Relaxed structures: C2/m NbAs2(001) on P63mc ZnO(10-10)

4 cells of NbAs2(001) on 4 of ZnO(10-10), with [110] along [0001]; the film is strained by +4.9% and +0.6% in the plane and −1.8% along its normal. The learned potential PET-MAD placed the film on the substrate, for up to three pairs of terminations. DFT then relaxed up to 6 Å on each side of the interface, with the rest of the substrate held and the rest of the film rigid, and the same atoms of each slab alone.

The interface (32 As, 16 Nb, 64 O and 64 Zn atoms), relaxed in r2SCAN+rVV10:
176
Lattice="0 5.2019 0 -12.9282 0 0 0 0 48" pbc="T T F"
O -11.315 3.217 7.009
O -8.083 3.217 7.009
O -4.851 3.217 7.009
O -1.619 3.217 7.009
Zn -11.319 5.027 7.333
Zn -8.087 5.027 7.333
Zn -4.855 5.027 7.333
Zn -1.623 5.027 7.333
Zn -9.699 2.608 7.811
Zn -6.467 2.608 7.811
Zn -3.235 2.608 7.811
Zn -0.003 2.608 7.811
O -9.703 0.644 7.938
O -6.471 0.644 7.938
O -3.239 0.644 7.938
O -0.007 0.644 7.938
O -9.697 3.235 9.767
O -6.465 3.235 9.767
O -3.233 3.235 9.767
O -0.001 3.235 9.767
Zn -9.698 5.194 9.84
Zn -6.465 5.194 9.84
Zn -3.233 5.194 9.84
Zn -0.002 5.194 9.84
O -11.313 0.644 10.716
O -8.081 0.644 10.716
O -4.849 0.644 10.716
O -1.617 0.644 10.716
Zn -11.313 2.624 10.685
Zn -8.081 2.624 10.685
Zn -4.849 2.624 10.685
Zn -1.617 2.624 10.685
Zn -11.312 0.002 12.571
Zn -8.08 0.002 12.571
Zn -4.848 0.002 12.571
Zn -1.616 0.002 12.571
O -11.312 3.228 12.571
O -8.08 3.228 12.571
O -4.848 3.228 12.571
O -1.616 3.228 12.571
O -9.696 0.627 13.504
O -6.464 0.627 13.504
O -3.232 0.627 13.504
O 0 0.627 13.504
Zn -9.696 2.603 13.504
Zn -6.464 2.603 13.504
Zn -3.232 2.603 13.504
Zn 0 2.603 13.504
Zn -9.696 0.002 15.37
Zn -6.464 0.002 15.37
Zn -3.232 0.002 15.37
Zn 0 0.002 15.37
O -9.696 3.228 15.37
O -6.464 3.228 15.37
O -3.232 3.228 15.37
O 0 3.228 15.37
O -11.312 0.627 16.303
O -8.08 0.627 16.303
O -4.848 0.627 16.303
O -1.616 0.627 16.303
Zn -11.312 2.603 16.303
Zn -8.08 2.603 16.303
Zn -4.848 2.603 16.303
Zn -1.616 2.603 16.303
Zn -11.312 0.002 18.169
Zn -8.08 0.002 18.169
Zn -4.848 0.002 18.169
Zn -1.616 0.002 18.169
O -11.312 3.228 18.169
O -8.08 3.228 18.169
O -4.848 3.228 18.169
O -1.616 3.228 18.169
O -9.696 0.627 19.102
O -6.464 0.627 19.102
O -3.232 0.627 19.102
O 0 0.627 19.102
Zn -9.696 2.603 19.102
Zn -6.464 2.603 19.102
Zn -3.232 2.603 19.102
Zn 0 2.603 19.102
Zn -9.696 0.002 20.968
Zn -6.464 0.002 20.968
Zn -3.232 0.002 20.968
Zn 0 0.002 20.968
O -9.696 3.228 20.968
O -6.464 3.228 20.968
O -3.232 3.228 20.968
O 0 3.228 20.968
O -11.312 0.627 21.901
O -8.08 0.627 21.901
O -4.848 0.627 21.901
O -1.616 0.627 21.901
Zn -11.312 2.603 21.901
Zn -8.08 2.603 21.901
Zn -4.848 2.603 21.901
Zn -1.616 2.603 21.901
O -4.95 3.28 23.727
O -1.625 3.263 23.738
Zn -4.836 0.042 23.761
Zn -1.578 0.032 23.771
O -11.29 3.202 23.77
O -8.153 3.213 23.791
Zn -11.319 5.178 23.779
Zn -8.089 5.188 23.752
Zn -0.005 2.568 24.618
Zn -3.3 2.679 24.552
O -6.468 0.67 24.672
O -3.209 0.725 24.65
Zn -6.524 2.645 24.715
O -12.909 0.599 24.785
O -9.691 0.556 24.757
Zn -9.729 2.541 24.776
O -3.48 3.493 26.331
O -0.073 3.219 26.433
Zn -6.371 0.073 26.5
Zn -3.13 0.235 26.544
O -6.591 3.307 26.573
Zn -9.632 5.036 26.561
O -9.828 3.015 26.706
Zn -0.059 5.165 26.697
Zn -1.851 2.971 27.145
O -4.788 0.822 27.433
O -7.996 0.607 27.484
Zn -4.948 2.894 27.531
O -11.233 0.129 27.631
O -1.61 1.02 27.555
Zn -11.597 2.19 27.605
Zn -8.183 2.654 27.728
Nb -10.716 3.995 29.265
Nb -4.311 1.031 29.448
Nb -0.94 2.209 29.45
Nb -7.675 5.072 29.362
As -3.319 3.529 29.615
As -6.606 2.465 29.814
As -0.181 4.873 29.902
As -9.853 1.31 29.993
As -5.733 0 31.368
As -2.47 1.225 31.399
As -12.114 2.628 31.371
As -8.963 3.976 31.411
Nb -8.049 1.311 31.94
Nb -4.808 2.557 31.895
Nb -1.593 3.825 31.901
Nb -11.269 5.192 31.933
As -0.285 0.106 33.773
As -9.965 1.441 33.798
As -6.712 2.746 33.781
As -3.503 4.022 33.769
As -4.31 1.19 34.167
As -1.077 2.491 34.167
As -10.774 3.791 34.167
As -7.542 5.092 34.167
Nb -9.466 0.044 36.011
Nb -6.234 1.344 36.011
Nb -3.002 2.645 36.011
Nb -12.698 3.945 36.011
As -2.115 0.043 36.531
As -11.811 1.344 36.531
As -8.579 2.644 36.531
As -5.347 3.945 36.531
As -7.697 0.292 38.111
As -4.465 1.592 38.111
As -1.233 2.893 38.111
As -10.929 4.193 38.111
Nb -0.341 0.282 38.57
Nb -10.037 1.583 38.57
Nb -6.805 2.883 38.57
Nb -3.573 4.184 38.57
As -2.236 0.354 40.615
As -11.932 1.654 40.615
As -8.7 2.955 40.615
As -5.468 4.255 40.615
As -9.696 0.735 41.02
As -6.464 2.035 41.02
As -3.232 3.336 41.02
As 0 4.636 41.02

The strained slab of C2/m NbAs2(001) alone (32 As and 16 Nb atoms), relaxed in r2SCAN+rVV10:
48
Lattice="0 5.2019 0 -12.9282 0 0 0 0 25.6" pbc="T T F"
As -9.638 0.41 7.092
As -6.406 1.711 7.091
As -3.174 3.011 7.092
As -12.87 4.312 7.091
Nb -4.014 0.275 7.419
Nb -0.782 1.576 7.419
Nb -10.479 2.876 7.419
Nb -7.246 4.177 7.419
As -2.528 1.251 9.22
As -12.225 2.551 9.221
As -8.992 3.852 9.22
As -5.76 5.152 9.22
Nb -11.358 0.007 9.356
Nb -8.126 1.308 9.356
Nb -4.894 2.608 9.356
Nb -1.662 3.909 9.356
As -0.329 0.103 11.25
As -10.025 1.404 11.25
As -6.793 2.704 11.25
As -3.561 4.005 11.25
As -4.383 1.197 11.665
As -1.151 2.497 11.665
As -10.847 3.798 11.665
As -7.615 5.098 11.665
Nb -9.539 0.05 13.509
Nb -6.307 1.351 13.509
Nb -3.075 2.651 13.509
Nb -12.771 3.952 13.509
As -2.188 0.05 14.03
As -11.884 1.35 14.03
As -8.652 2.651 14.03
As -5.42 3.951 14.03
As -7.77 0.298 15.61
As -4.538 1.599 15.61
As -1.306 2.899 15.61
As -11.002 4.2 15.61
Nb -0.414 0.289 16.068
Nb -10.11 1.589 16.068
Nb -6.878 2.89 16.068
Nb -3.646 4.19 16.068
As -2.31 0.36 18.113
As -12.006 1.661 18.113
As -8.774 2.961 18.113
As -5.542 4.262 18.113
As -9.769 0.741 18.519
As -6.537 2.042 18.519
As -3.305 3.342 18.519
As -0.073 4.643 18.519

The interface (32 As, 16 Nb, 64 O and 64 Zn atoms), relaxed in r2SCAN+rVV10:
176
Lattice="0 5.2019 0 -12.9282 0 0 0 0 48" pbc="T T F"
O -11.315 3.217 6.713
O -8.083 3.217 6.713
O -4.851 3.217 6.713
O -1.619 3.217 6.713
Zn -11.319 5.027 7.037
Zn -8.087 5.027 7.037
Zn -4.855 5.027 7.037
Zn -1.623 5.027 7.037
Zn -9.699 2.608 7.515
Zn -6.467 2.608 7.515
Zn -3.235 2.608 7.515
Zn -0.003 2.608 7.515
O -9.703 0.644 7.641
O -6.471 0.644 7.641
O -3.239 0.644 7.641
O -0.007 0.644 7.641
O -9.697 3.235 9.471
O -6.465 3.235 9.471
O -3.233 3.235 9.471
O -0.001 3.235 9.471
Zn -9.698 5.194 9.544
Zn -6.465 5.194 9.544
Zn -3.233 5.194 9.544
Zn -0.002 5.194 9.544
O -11.313 0.644 10.42
O -8.081 0.644 10.42
O -4.849 0.644 10.42
O -1.617 0.644 10.42
Zn -11.313 2.624 10.388
Zn -8.081 2.624 10.388
Zn -4.849 2.624 10.388
Zn -1.617 2.624 10.388
Zn -11.312 0.002 12.274
Zn -8.08 0.002 12.274
Zn -4.848 0.002 12.274
Zn -1.616 0.002 12.274
O -11.312 3.228 12.274
O -8.08 3.228 12.274
O -4.848 3.228 12.274
O -1.616 3.228 12.274
O -9.696 0.627 13.207
O -6.464 0.627 13.207
O -3.232 0.627 13.207
O 0 0.627 13.207
Zn -9.696 2.603 13.207
Zn -6.464 2.603 13.207
Zn -3.232 2.603 13.207
Zn 0 2.603 13.207
Zn -9.696 0.002 15.073
Zn -6.464 0.002 15.073
Zn -3.232 0.002 15.073
Zn 0 0.002 15.073
O -9.696 3.228 15.073
O -6.464 3.228 15.073
O -3.232 3.228 15.073
O 0 3.228 15.073
O -11.312 0.627 16.006
O -8.08 0.627 16.006
O -4.848 0.627 16.006
O -1.616 0.627 16.006
Zn -11.312 2.603 16.006
Zn -8.08 2.603 16.006
Zn -4.848 2.603 16.006
Zn -1.616 2.603 16.006
Zn -11.312 0.002 17.872
Zn -8.08 0.002 17.872
Zn -4.848 0.002 17.872
Zn -1.616 0.002 17.872
O -11.312 3.228 17.872
O -8.08 3.228 17.872
O -4.848 3.228 17.872
O -1.616 3.228 17.872
O -9.696 0.627 18.805
O -6.464 0.627 18.805
O -3.232 0.627 18.805
O 0 0.627 18.805
Zn -9.696 2.603 18.805
Zn -6.464 2.603 18.805
Zn -3.232 2.603 18.805
Zn 0 2.603 18.805
Zn -9.696 0.002 20.671
Zn -6.464 0.002 20.671
Zn -3.232 0.002 20.671
Zn 0 0.002 20.671
O -9.696 3.228 20.671
O -6.464 3.228 20.671
O -3.232 3.228 20.671
O 0 3.228 20.671
O -11.312 0.627 21.604
O -8.08 0.627 21.604
O -4.848 0.627 21.604
O -1.616 0.627 21.604
Zn -11.312 2.603 21.604
Zn -8.08 2.603 21.604
Zn -4.848 2.603 21.604
Zn -1.616 2.603 21.604
O -11.297 3.262 23.44
Zn -11.313 0.024 23.464
Zn -8.051 0.005 23.468
Zn -1.628 0.017 23.48
O -8.035 3.236 23.466
O -4.881 3.209 23.47
O -1.635 3.241 23.462
Zn -4.872 5.18 23.462
O -3.278 0.611 24.385
O -12.913 0.669 24.36
O -9.679 0.681 24.374
Zn -12.919 2.635 24.367
Zn -3.245 2.581 24.383
Zn -9.687 2.657 24.356
O -6.461 0.595 24.494
Zn -6.458 2.583 24.452
Zn -9.644 0.128 26.209
O -3.317 3.217 26.228
O -12.901 3.332 26.175
O -9.621 3.332 26.176
Zn -0.114 0.112 26.253
O -6.45 3.154 26.343
Zn -6.444 5.142 26.335
Zn -3.199 5.177 26.262
O -1.68 0.787 27.012
Zn -1.615 2.664 27.124
O -11.324 0.245 27.342
O -8.057 0.687 27.27
Zn -4.809 2.555 27.344
Zn -8.125 2.674 27.303
Zn -11.287 3.345 27.275
O -4.827 0.536 27.421
As -11.167 1.524 28.76
As -4.814 4.464 28.921
As -8.42 4.626 28.856
As -1.215 3.719 29.248
Nb -0.237 1.705 30.621
Nb -3.337 3.199 30.618
Nb -9.888 0.371 30.716
Nb -6.611 4.335 30.694
As -2.523 0.541 31.231
As -5.715 1.782 31.194
As -8.973 3.013 31.164
As -12.188 4.297 31.257
As -8.021 0.339 32.672
As -11.326 1.617 32.667
As -1.583 2.958 32.688
As -4.778 4.241 32.706
Nb -0.695 0.356 33.25
Nb -3.912 1.673 33.257
Nb -7.09 2.949 33.258
Nb -10.402 4.253 33.288
As -2.601 0.209 35.103
As -5.833 1.51 35.103
As -9.065 2.81 35.103
As -12.297 4.111 35.103
As -9.851 0.484 35.477
As -0.155 1.785 35.477
As -3.387 3.085 35.477
As -6.619 4.386 35.477
Nb -11.778 0.33 37.313
Nb -2.082 1.63 37.313
Nb -5.314 2.931 37.313
Nb -8.546 4.231 37.313
As -4.431 0.336 37.849
As -7.663 1.636 37.849
As -10.895 2.937 37.849
As -1.199 4.237 37.849
As -9.984 0.085 39.449
As -0.288 1.385 39.449
As -3.52 2.685 39.449
As -6.752 3.986 39.449
Nb -2.672 0.114 39.91
Nb -5.904 1.415 39.91
Nb -9.136 2.715 39.91
Nb -12.368 4.016 39.91
As -8.11 0.786 41.318
As -11.342 2.087 41.318
As -1.646 3.387 41.318
As -4.878 4.688 41.318

The strained slab of C2/m NbAs2(001) alone (32 As and 16 Nb atoms), relaxed in r2SCAN+rVV10:
48
Lattice="0 5.2019 0 -12.9282 0 0 0 0 25.6" pbc="T T F"
As -7.918 0.605 6.62
As -1.453 3.206 6.62
As -11.806 0.27 6.779
As -5.341 2.871 6.779
Nb -9.769 0.445 8.304
Nb -0.287 1.808 8.284
Nb -3.304 3.047 8.304
Nb -6.751 4.409 8.284
As -2.526 0.466 8.912
As -8.99 3.067 8.912
As -5.796 1.647 8.963
As -12.26 4.247 8.963
As -11.298 1.647 10.318
As -4.834 4.248 10.318
As -8.063 0.327 10.428
As -1.599 2.928 10.429
Nb -0.711 0.366 10.924
Nb -3.912 1.67 10.922
Nb -7.175 2.966 10.924
Nb -10.376 4.271 10.922
As -2.625 0.209 12.775
As -5.857 1.51 12.775
As -9.089 2.81 12.775
As -12.321 4.111 12.775
As -9.875 0.485 13.148
As -0.178 1.785 13.148
As -3.41 3.085 13.148
As -6.642 4.386 13.148
Nb -11.802 0.33 14.984
Nb -2.106 1.63 14.984
Nb -5.338 2.931 14.984
Nb -8.57 4.231 14.984
As -4.455 0.336 15.521
As -7.687 1.636 15.521
As -10.919 2.937 15.521
As -1.223 4.237 15.521
As -10.008 0.085 17.12
As -0.312 1.385 17.12
As -3.544 2.686 17.12
As -6.776 3.986 17.12
Nb -2.696 0.115 17.582
Nb -5.928 1.415 17.582
Nb -9.16 2.716 17.582
Nb -12.392 4.016 17.582
As -8.134 0.787 18.989
As -11.366 2.087 18.989
As -1.67 3.388 18.989
As -4.902 4.688 18.989

The interface (32 As, 16 Nb, 64 O and 64 Zn atoms), relaxed in r2SCAN+rVV10:
176
Lattice="0 5.2019 0 -12.9282 0 0 0 0 48" pbc="T T F"
O -11.315 3.217 7.099
O -8.083 3.217 7.099
O -4.851 3.217 7.099
O -1.619 3.217 7.099
Zn -11.319 5.027 7.423
Zn -8.087 5.027 7.423
Zn -4.855 5.027 7.423
Zn -1.623 5.027 7.423
Zn -9.699 2.608 7.901
Zn -6.467 2.608 7.901
Zn -3.235 2.608 7.901
Zn -0.003 2.608 7.901
O -9.703 0.644 8.028
O -6.471 0.644 8.028
O -3.239 0.644 8.028
O -0.007 0.644 8.028
O -9.697 3.235 9.857
O -6.465 3.235 9.857
O -3.233 3.235 9.857
O -0.001 3.235 9.857
Zn -9.698 5.194 9.93
Zn -6.465 5.194 9.93
Zn -3.233 5.194 9.93
Zn -0.002 5.194 9.93
O -11.313 0.644 10.806
O -8.081 0.644 10.806
O -4.849 0.644 10.806
O -1.617 0.644 10.806
Zn -11.313 2.624 10.775
Zn -8.081 2.624 10.775
Zn -4.849 2.624 10.775
Zn -1.617 2.624 10.775
Zn -11.312 0.002 12.66
Zn -8.08 0.002 12.66
Zn -4.848 0.002 12.66
Zn -1.616 0.002 12.66
O -11.312 3.228 12.66
O -8.08 3.228 12.66
O -4.848 3.228 12.66
O -1.616 3.228 12.66
O -9.696 0.627 13.594
O -6.464 0.627 13.594
O -3.232 0.627 13.594
O 0 0.627 13.594
Zn -9.696 2.603 13.594
Zn -6.464 2.603 13.594
Zn -3.232 2.603 13.594
Zn 0 2.603 13.594
Zn -9.696 0.002 15.46
Zn -6.464 0.002 15.46
Zn -3.232 0.002 15.46
Zn 0 0.002 15.46
O -9.696 3.228 15.46
O -6.464 3.228 15.46
O -3.232 3.228 15.46
O 0 3.228 15.46
O -11.312 0.627 16.393
O -8.08 0.627 16.393
O -4.848 0.627 16.393
O -1.616 0.627 16.393
Zn -11.312 2.603 16.393
Zn -8.08 2.603 16.393
Zn -4.848 2.603 16.393
Zn -1.616 2.603 16.393
Zn -11.312 0.002 18.259
Zn -8.08 0.002 18.259
Zn -4.848 0.002 18.259
Zn -1.616 0.002 18.259
O -11.312 3.228 18.259
O -8.08 3.228 18.259
O -4.848 3.228 18.259
O -1.616 3.228 18.259
O -9.696 0.627 19.192
O -6.464 0.627 19.192
O -3.232 0.627 19.192
O 0 0.627 19.192
Zn -9.696 2.603 19.192
Zn -6.464 2.603 19.192
Zn -3.232 2.603 19.192
Zn 0 2.603 19.192
Zn -9.696 0.002 21.058
Zn -6.464 0.002 21.058
Zn -3.232 0.002 21.058
Zn 0 0.002 21.058
O -9.696 3.228 21.058
O -6.464 3.228 21.058
O -3.232 3.228 21.058
O 0 3.228 21.058
O -11.312 0.627 21.991
O -8.08 0.627 21.991
O -4.848 0.627 21.991
O -1.616 0.627 21.991
Zn -11.312 2.603 21.991
Zn -8.08 2.603 21.991
Zn -4.848 2.603 21.991
Zn -1.616 2.603 21.991
O -11.256 3.234 23.842
O -4.933 3.232 23.846
O -1.586 3.257 23.829
Zn -11.256 5.197 23.839
Zn -4.89 0.008 23.87
Zn -1.583 0.03 23.87
O -8.122 3.208 23.867
Zn -8.094 5.179 23.851
O -3.24 0.656 24.663
Zn -12.901 2.608 24.709
Zn -3.25 2.607 24.665
O -12.835 0.649 24.757
O -6.532 0.585 24.844
Zn -9.706 2.595 24.835
Zn -6.506 2.556 24.793
O -9.68 0.613 24.907
O -12.848 3.314 26.538
O -3.262 3.33 26.463
Zn -12.917 0.048 26.636
Zn -3.213 0.093 26.61
O -9.751 3.204 26.733
O -6.63 3.175 26.678
Zn -6.387 5.13 26.726
Zn -9.695 5.163 26.718
O -1.563 0.777 27.269
Zn -1.622 2.674 27.317
O -4.837 0.759 27.365
Zn -4.838 2.658 27.407
Zn -8.142 2.525 27.68
Zn -11.413 2.785 27.711
O -8.089 0.378 27.888
O -11.16 0.792 27.892
As -2.091 3.007 29.626
As -8.387 0.002 29.701
As -10.859 0.526 29.733
As -4.496 3.542 29.691
As -12.056 3.66 29.951
As -8.623 2.776 30.056
As -2.21 0.261 30.217
As -5.421 1.361 30.256
Nb -10.651 2.422 31.798
Nb -7.387 1.259 31.861
Nb -1.008 3.859 31.885
Nb -4.171 5.092 31.924
As -0.056 1.198 32.479
As -6.515 3.823 32.511
As -9.751 5.086 32.513
As -3.271 2.485 32.556
As -8.836 2.391 33.909
As -12.033 3.659 33.889
As -5.603 1.093 33.968
As -2.36 4.997 33.968
Nb -11.152 1.105 34.526
Nb -1.456 2.406 34.526
Nb -4.688 3.706 34.526
Nb -7.92 5.006 34.526
As -0.149 0.95 36.368
As -3.381 2.251 36.368
As -6.613 3.551 36.368
As -9.845 4.852 36.368
As -7.437 1.192 36.769
As -10.669 2.492 36.769
As -0.973 3.792 36.769
As -4.205 5.093 36.769
Nb -9.337 1.072 38.672
Nb -12.569 2.373 38.672
Nb -2.873 3.673 38.672
Nb -6.105 4.973 38.672
As -2.009 1.001 38.824
As -5.241 2.302 38.824
As -8.473 3.602 38.824
As -11.705 4.903 38.824
Nb -0.461 0.203 40.681
Nb -3.693 1.504 40.681
Nb -6.925 2.804 40.681
Nb -10.157 4.105 40.681
As -7.787 0.302 40.952
As -11.019 1.602 40.952
As -1.323 2.903 40.952
As -4.555 4.203 40.952

The strained slab of C2/m NbAs2(001) alone (32 As and 16 Nb atoms), relaxed in r2SCAN+rVV10:
48
Lattice="0 5.2019 0 -12.9282 0 0 0 0 25.6" pbc="T T F"
As -7.736 0.408 7.053
As -10.968 1.708 7.053
As -1.272 3.009 7.053
As -4.504 4.31 7.053
As -2.258 0.031 7.573
As -5.49 1.331 7.573
As -8.722 2.632 7.573
As -11.954 3.932 7.573
Nb -7.423 1.184 9.508
Nb -10.655 2.484 9.508
Nb -0.959 3.785 9.508
Nb -4.191 5.085 9.508
As -0.066 1.18 10.033
As -3.298 2.481 10.033
As -6.53 3.781 10.033
As -9.762 5.082 10.033
As -5.615 1.04 11.552
As -8.847 2.341 11.552
As -12.079 3.641 11.552
As -2.383 4.942 11.552
Nb -11.182 1.055 12.091
Nb -1.486 2.356 12.091
Nb -4.718 3.656 12.091
Nb -7.95 4.957 12.091
As -0.178 0.901 13.934
As -3.41 2.201 13.934
As -6.642 3.502 13.934
As -9.874 4.802 13.934
As -7.467 1.142 14.335
As -10.699 2.442 14.335
As -1.003 3.743 14.335
As -4.235 5.043 14.335
Nb -9.366 1.022 16.238
Nb -12.598 2.323 16.238
Nb -2.902 3.623 16.238
Nb -6.134 4.924 16.238
As -2.039 0.952 16.39
As -5.271 2.252 16.39
As -8.503 3.553 16.39
As -11.735 4.853 16.39
Nb -0.491 0.154 18.247
Nb -3.723 1.454 18.247
Nb -6.955 2.755 18.247
Nb -10.187 4.055 18.247
As -7.817 0.252 18.517
As -11.049 1.553 18.517
As -1.353 2.853 18.517
As -4.585 4.154 18.517
